Relaxed structures from a DFT study of these cases:
- the reaction [C5H5N]* + Mo(CO)6 → [C5H5N]Mo(CO)5* + CO at a full inhibitor layer of pyridine (bound by pyridine → pyridine*; 0.9 per nm²) on amorphous Al2O3 with 7.2 OH per nm²
- the reaction Mo(CO)6 → Mo(CO)5* + CO at a full inhibitor layer of pyridine (bound by pyridine → pyridine*; 0.9 per nm²) on amorphous Al2O3 with 7.2 OH per nm²
- Mo(CO)6 adsorbed on a full inhibitor layer of pyridine (bound by pyridine → pyridine*; 0.9 per nm²) on amorphous Al2O3 with 7.2 OH per nm²

They can include metastable forms and reference structures, such as a clean host or a free molecule. Learned potentials proposed many of the starting structures, and made any amorphous part.

A slab (Al36C10H19MoNO66), relaxed in r2SCAN+rVV10 with the first 52 atoms held:
133
Lattice="10.3634 0 0 -0.0736 10.699 0 0 0 30" pbc="T T F"
H 0.559 4.656 6
H 9.607 0.713 6.199
H 5.632 10.403 6.731
O 0.467 5.129 6.829
O 9.748 10.666 6.761
H 9.216 6.821 7.071
O 5.081 10.394 7.52
H 5.85 3.325 7.611
H 1.074 0.032 7.696
O 8.667 6.339 7.703
O 9.895 2.857 7.856
O 7.309 9.059 7.923
O 7.394 1.112 8.008
O 5.21 2.731 8.013
O 2.407 3.369 8.13
Al 9.449 4.684 8.081
Al 1.776 5.05 8.104
O 2.843 6.349 8.106
Al 8.641 10.293 8.097
O 1.708 0.529 8.281
Al 1.059 2.227 8.485
Al 5.694 1.061 8.626
O 7.882 4.029 8.639
O 9.609 8.793 8.656
Al 8.473 2.212 8.85
Al 5.698 9.097 8.78
Al 8.071 7.672 8.858
O 3.776 9.044 9.201
Al 3.864 3.176 9.336
O 0.419 4.942 9.326
O 9.387 0.712 9.424
Al 3.141 7.388 9.432
O 4.031 1.361 9.509
O 6.329 7.542 9.528
Al 2.936 10.63 9.5
O 5.972 10.427 9.972
Al 6.879 4.149 10.114
O 0.801 2.328 10.245
O 5.134 4.168 10.174
Al 10.305 8.272 10.16
O 1.593 7.613 10.329
O 9.011 7.104 10.36
O 7.605 2.534 10.503
O 2.728 4.054 10.619
Al 0.226 0.58 10.739
O 4.096 6.629 10.674
Al 0.954 4.024 10.781
O 1.936 10.629 10.955
O 7.274 5.504 11.122
Al 5.875 6.843 11.183
O 9.971 9.604 11.252
Al 4.009 4.947 11.604
Al 5.898 10.124 11.644
Al 8.89 5.933 11.701
O 10.054 4.546 11.955
Al 8.026 1.817 12.082
Al 1.988 7.267 12.087
O 9.754 1.329 12.221
O 6.374 8.442 12.186
O 4.392 10.527 12.502
O 6.914 0.549 12.563
O 2.474 5.646 12.567
O 5.235 5.967 12.618
O 0.263 7.428 12.668
Al 2.553 10.386 12.695
O 4.513 3.562 12.76
Al 10.09 9.129 12.897
O 2.736 8.524 13.077
O 7.643 3.122 13.178
O 2.309 1.425 13.326
O 8.608 5.934 13.511
O 0.882 10.22 13.534
Al 0.411 1.203 13.721
Al 3.492 2.59 13.828
Al 6.015 3.33 13.762
Al 9.666 4.362 13.814
Al 7.055 8.496 13.866
O 8.808 8.648 13.972
Al 5.306 0.222 14.059
Al 2.265 5.346 14.311
Al 5.122 6.135 14.32
O 0.291 2.912 14.364
O 5.073 1.912 14.492
O 0.548 5.515 14.528
Al 9.964 7.038 14.458
H 1.232 3.249 14.687
O 2.623 3.733 14.796
O 6.48 7.141 14.809
O 6.584 9.979 14.761
O 6.041 4.706 14.904
O 3.487 6.558 14.877
O 3.823 10.006 14.909
O 9.446 0.892 14.968
Al 2.845 8.329 14.961
Al 7.637 5.634 15.11
O 0.975 8.054 15.201
O 8.643 4.139 15.342
Al 8.037 10.627 15.606
Al 9.147 2.508 15.861
O 8.861 6.757 15.925
H 3.806 10.182 15.865
H 0.732 8.5 16.022
O 7.572 1.537 16.289
H 8.582 7.618 16.308
H 6.724 1.78 16.664
O 3.09 8.564 16.715
O 8.492 9.394 16.754
O 10.017 2.682 17.33
H 2.724 7.917 17.319
O 5.088 0.399 17.365
H 5.793 4.848 17.452
H 8.014 9.371 17.589
H 10.196 1.933 17.898
H 5.201 7.204 17.942
C 6.49 5.472 17.998
H 8.054 3.977 18.205
C 5.446 10.449 18.22
C 6.14 6.783 18.288
C 7.722 4.987 18.422
N 6.928 7.602 19.008
C 8.563 5.847 19.114
H 9.545 5.524 19.434
C 8.129 7.128 19.395
O 8.913 0.489 19.678
C 7.884 10.556 19.743
Mo 6.104 9.566 19.903
H 8.748 7.815 19.959
O 3.199 8.25 20.115
C 4.254 8.689 20.05
C 5.452 0.474 20.796
O 5.034 1.416 21.309
C 6.628 8.892 21.784
O 6.88 8.597 22.858
